Relaxed point defects in Sc2Sn3Br12 (P21/m)

Each is one defect in a periodic cell, named by the atoms that it adds and removes. Nearby atoms may have rearranged, and its site needn't be the most stable one. Unless it was free, the lattice is the bulk crystal's, which may come from another functional.

In in place of one Sn atom (Br72InSc12Sn17, charge -1), relaxed in r2SCAN+rVV10:
102
Lattice="-6.5305 0 7.4634 -11.8356 0 -7.4626 0 -23.8047 0" pbc="T T T"
Sc -11.808 -22.008 -6.827
Sc -11.81 -13.704 -6.827
Sn -12.058 -17.857 -6.603
Br -10.329 -9.502 -5.925
Br -10.328 -2.407 -5.924
Br -13.394 -20.432 -5.396
Br -13.394 -15.281 -5.395
Br -10.798 -5.954 -5.059
Br -10.453 -22.514 -4.74
Br -10.453 -13.2 -4.74
Br -10.201 -17.855 -4.568
Sn -12.381 -8.316 -4.399
Sn -12.38 -3.593 -4.398
Sn -5.501 -20.144 -3.16
Sn -5.498 -15.567 -3.164
Sn -11.701 -20.193 -2.981
Sn -11.7 -15.516 -2.982
Br -13.76 -5.954 -2.858
Br -7.662 -5.952 -2.862
Br -7.545 -10.562 -2.691
Br -13.67 -10.528 -2.699
Br -13.668 -1.38 -2.698
Br -7.545 -1.341 -2.69
Br -13.338 -17.856 -2.592
Br -7.156 -17.856 -2.433
Br -10.676 -8.496 -2.115
Br -4.558 -8.516 -2.1
Br -10.676 -3.412 -2.114
Br -4.557 -3.388 -2.099
Br -13.754 -21.45 -1.544
Br -7.599 -21.385 -1.505
Br -13.753 -14.263 -1.543
Br -7.598 -14.323 -1.509
Br -16.826 -23.51 -0.987
Br -10.7 -23.538 -1.008
Br -4.589 -23.491 -0.988
Br -16.828 -12.202 -0.987
Br -10.702 -12.176 -1.01
Br -4.589 -12.217 -0.991
Sn -5.842 -5.952 -0.763
Sn -11.948 -5.955 -0.744
Sc -12.25 -10.111 -0.616
Sc -6.132 -10.13 -0.614
Sc -12.249 -1.797 -0.615
Sc -6.132 -1.774 -0.614
Br -16.79 -19.893 -0.071
Br -10.771 -19.893 -0.116
Br -4.562 -19.857 -0.106
Br -4.562 -15.853 -0.106
Br -16.792 -15.818 -0.072
Br -10.773 -15.816 -0.118
Br -7.659 -7.963 0.101
Br -1.546 -7.959 0.094
Br -13.783 -7.944 0.109
Br -13.781 -3.963 0.11
Br -7.659 -3.941 0.101
Br -1.544 -3.948 0.094
Sc -12.177 -21.999 0.624
Sc -6.113 -21.973 0.606
Sc -12.179 -13.713 0.625
Sc -6.113 -13.735 0.602
In -13.092 -17.857 0.692
Sn -6.421 -17.855 0.697
Br -13.736 -11.55 1
Br -7.629 -11.581 1.006
Br -1.524 -11.57 0.986
Br -13.734 -0.357 1.001
Br -7.627 -0.324 1.009
Br -1.525 -0.335 0.986
Br -10.722 -9.473 1.54
Br -4.607 -9.504 1.546
Br -10.722 -2.433 1.541
Br -4.607 -2.4 1.546
Br -7.681 -20.389 2.116
Br -7.68 -15.32 2.113
Br -13.831 -20.611 2.181
Br -13.834 -15.102 2.179
Br -11.225 -5.952 2.444
Br -5.081 -5.952 2.419
Br -10.734 -22.478 2.674
Br -4.697 -22.443 2.692
Br -4.698 -13.268 2.689
Br -10.734 -13.231 2.673
Br -4.634 -17.853 2.84
Br -10.759 -17.857 2.889
Sn -12.794 -8.329 3.07
Sn -6.662 -8.319 3.063
Sn -12.793 -3.576 3.071
Sn -6.662 -3.586 3.062
Sn -5.975 -20.194 4.4
Sn -5.977 -15.515 4.4
Br -8.065 -5.953 4.589
Br -7.952 -10.548 4.759
Br -7.952 -1.358 4.76
Br -7.543 -17.854 5.106
Br -4.964 -8.506 5.361
Br -4.965 -3.4 5.36
Br -8.012 -21.44 5.91
Br -8.014 -14.271 5.911
Sn -6.253 -5.954 6.702
Sc -6.543 -10.119 6.842
Sc -6.543 -1.788 6.842

In in place of one Sn atom (Br72InSc12Sn17, charge +1), relaxed in r2SCAN+rVV10:
102
Lattice="-6.5305 0 7.4634 -11.8356 0 -7.4626 0 -23.8047 0" pbc="T T T"
Sc -11.931 -21.926 -6.817
Sn -12.205 -17.835 -6.837
Sc -11.826 -13.684 -6.806
Br -10.322 -9.551 -5.897
Br -10.299 -2.337 -5.833
Br -13.434 -15.288 -5.354
Br -10.756 -5.984 -5.053
Br -10.437 -13.264 -4.68
Br -10.673 -21.999 -4.397
Br -10.475 -18.191 -4.374
Sn -12.365 -8.322 -4.387
Sn -12.339 -3.645 -4.356
In -12.064 -20.017 -3.198
Sn -5.574 -20.261 -3.145
Sn -5.478 -15.524 -3.065
Sn -11.732 -15.442 -3.084
Br -13.763 -5.971 -2.844
Br -7.636 -5.952 -2.824
Br -13.668 -10.568 -2.682
Br -7.527 -10.573 -2.687
Br -13.654 -1.429 -2.686
Br -7.512 -1.37 -2.689
Br -7.087 -17.898 -2.531
Br -13.5 -17.861 -2.441
Br -10.67 -8.529 -2.083
Br -4.544 -8.52 -2.079
Br -10.635 -3.449 -2.056
Br -4.524 -3.409 -2.062
Br -13.734 -21.515 -1.807
Br -7.604 -21.465 -1.611
Br -7.531 -14.353 -1.579
Br -13.739 -14.312 -1.538
Br -10.672 -23.582 -1.087
Br -4.566 -23.491 -0.988
Br -16.826 -12.256 -0.951
Br -10.708 -12.224 -0.991
Br -4.569 -12.22 -0.963
Br -16.826 -23.388 -0.795
Br -10.766 -19.852 -0.678
Sn -11.955 -5.99 -0.731
Sn -5.826 -5.964 -0.724
Sc -12.265 -10.105 -0.607
Sc -6.134 -10.104 -0.605
Sc -12.227 -1.86 -0.611
Sc -6.111 -1.816 -0.602
Br -4.616 -19.849 -0.184
Br -16.868 -19.838 -0.092
Br -4.541 -15.855 -0.084
Br -10.644 -15.803 -0.145
Br -16.805 -15.883 0.042
Br -13.801 -7.988 0.127
Br -7.67 -7.979 0.123
Br -1.528 -7.975 0.113
Br -13.774 -3.953 0.142
Br -7.641 -3.937 0.15
Br -1.513 -3.9 0.15
Sc -12.151 -22.04 0.437
Sc -6.117 -22.017 0.57
Sc -12.191 -13.68 0.631
Sc -6.071 -13.695 0.629
Sn -12.475 -17.794 0.715
Sn -6.436 -17.847 0.685
Br -13.723 -0.257 0.937
Br -13.761 -11.62 1.012
Br -7.64 -11.625 0.99
Br -1.519 -11.588 1.019
Br -7.638 -0.311 0.988
Br -1.495 -0.269 1.126
Br -10.747 -9.531 1.559
Br -4.633 -9.506 1.573
Br -10.735 -2.362 1.582
Br -4.599 -2.36 1.58
Br -13.727 -20.419 1.912
Br -7.69 -20.375 2.045
Br -1.782 -20.301 2.02
Br -13.739 -15.356 2.103
Br -7.653 -15.299 2.145
Br -11.179 -5.967 2.433
Br -10.681 -22.337 2.463
Br -5.095 -5.92 2.469
Br -4.731 -22.429 2.698
Br -10.617 -18.002 2.703
Br -10.81 -13.251 2.73
Br -4.694 -13.247 2.741
Br -4.675 -17.9 2.836
Sn -12.782 -8.31 3.094
Sn -6.677 -8.289 3.09
Sn -12.76 -3.621 3.099
Sn -6.645 -3.552 3.109
Sn -6 -20.232 4.34
Sn -5.943 -15.447 4.398
Br -8.075 -5.917 4.627
Br -7.923 -10.577 4.773
Br -7.892 -1.264 4.851
Br -7.591 -17.839 5.122
Br -4.957 -8.507 5.383
Br -4.954 -3.349 5.433
Br -7.998 -14.301 5.936
Br -8.076 -21.409 5.968
Sn -6.244 -5.948 6.702
Sc -6.528 -10.107 6.852
Sc -6.52 -1.773 6.931

In in place of one Sn atom (Br72InSc12Sn17, atomic moments summing to 0.8 μB), relaxed in r2SCAN+rVV10:
102
Lattice="-6.5305 0 7.4634 -11.8356 0 -7.4626 0 -23.8047 0" pbc="T T T"
Sc -11.878 -21.954 -6.86
Sc -11.802 -13.693 -6.833
Sn -12.162 -17.84 -6.737
Br -10.313 -9.532 -5.897
Br -10.315 -2.345 -5.857
Br -13.52 -20.349 -5.491
Br -13.428 -15.269 -5.382
Br -10.765 -5.963 -5.022
Br -10.525 -22.255 -4.668
Br -10.4 -13.261 -4.747
Br -10.398 -17.948 -4.56
Sn -12.355 -8.322 -4.374
Sn -12.352 -3.612 -4.359
Sn -5.579 -20.241 -3.133
In -11.896 -20.149 -3.142
Sn -11.761 -15.5 -3.065
Sn -5.541 -15.533 -3.09
Br -13.756 -5.968 -2.833
Br -7.63 -5.949 -2.834
Br -7.528 -10.559 -2.678
Br -13.662 -10.55 -2.666
Br -13.665 -1.401 -2.676
Br -7.53 -1.376 -2.688
Br -7.143 -17.875 -2.484
Br -13.419 -17.8 -2.4
Br -10.658 -8.523 -2.075
Br -4.54 -8.518 -2.066
Br -10.65 -3.42 -2.062
Br -4.528 -3.4 -2.06
Br -13.794 -21.477 -1.616
Br -7.631 -21.452 -1.602
Br -7.579 -14.306 -1.566
Br -13.761 -14.24 -1.532
Br -10.716 -23.527 -1.034
Br -4.593 -23.497 -1.012
Br -16.824 -12.209 -0.98
Br -10.705 -12.22 -0.985
Br -4.568 -12.209 -0.984
Br -16.835 -23.462 -0.929
Sn -11.944 -5.972 -0.727
Sn -5.825 -5.955 -0.722
Sc -12.243 -10.111 -0.592
Sc -6.128 -10.115 -0.592
Sc -12.241 -1.823 -0.596
Sc -6.126 -1.803 -0.598
Br -10.721 -19.868 -0.296
Br -4.597 -19.865 -0.174
Br -16.857 -19.835 -0.139
Br -16.81 -15.846 -0.072
Br -10.691 -15.833 -0.127
Br -4.549 -15.841 -0.121
Br -13.776 -7.974 0.138
Br -7.657 -7.971 0.127
Br -1.531 -7.963 0.131
Br -13.773 -3.96 0.145
Br -7.649 -3.945 0.144
Br -1.531 -3.921 0.15
Sc -12.229 -22.013 0.533
Sc -6.126 -22.002 0.569
Sc -12.217 -13.694 0.63
Sc -6.078 -13.701 0.612
Sn -12.519 -17.866 0.711
Sn -6.41 -17.848 0.704
Br -13.75 -11.583 1.032
Br -7.64 -11.607 1.002
Br -1.51 -11.582 1.009
Br -13.748 -0.32 1.001
Br -7.649 -0.313 0.989
Br -1.527 -0.291 1.029
Br -10.719 -9.525 1.572
Br -4.616 -9.515 1.578
Br -10.712 -2.382 1.571
Br -4.605 -2.359 1.577
Br -13.811 -20.428 2.028
Br -7.702 -20.388 2.037
Br -13.792 -15.31 2.094
Br -7.668 -15.299 2.088
Br -11.173 -5.961 2.446
Br -5.07 -5.936 2.455
Br -10.782 -22.418 2.6
Br -4.727 -22.44 2.67
Br -10.796 -13.262 2.707
Br -4.692 -13.261 2.71
Br -10.674 -17.925 2.787
Br -4.615 -17.869 2.816
Sn -12.764 -8.315 3.099
Sn -6.657 -8.295 3.095
Sn -12.752 -3.605 3.097
Sn -6.645 -3.572 3.106
Sn -6.007 -20.218 4.35
Sn -5.979 -15.508 4.395
Br -8.056 -5.929 4.637
Br -7.937 -10.552 4.778
Br -7.928 -1.338 4.807
Br -7.589 -17.856 5.029
Br -4.952 -8.497 5.39
Br -4.952 -3.373 5.414
Br -8.054 -21.452 5.852
Br -8.011 -14.274 5.91
Sn -6.242 -5.94 6.736
Sc -6.531 -10.103 6.859
Sc -6.532 -1.778 6.898
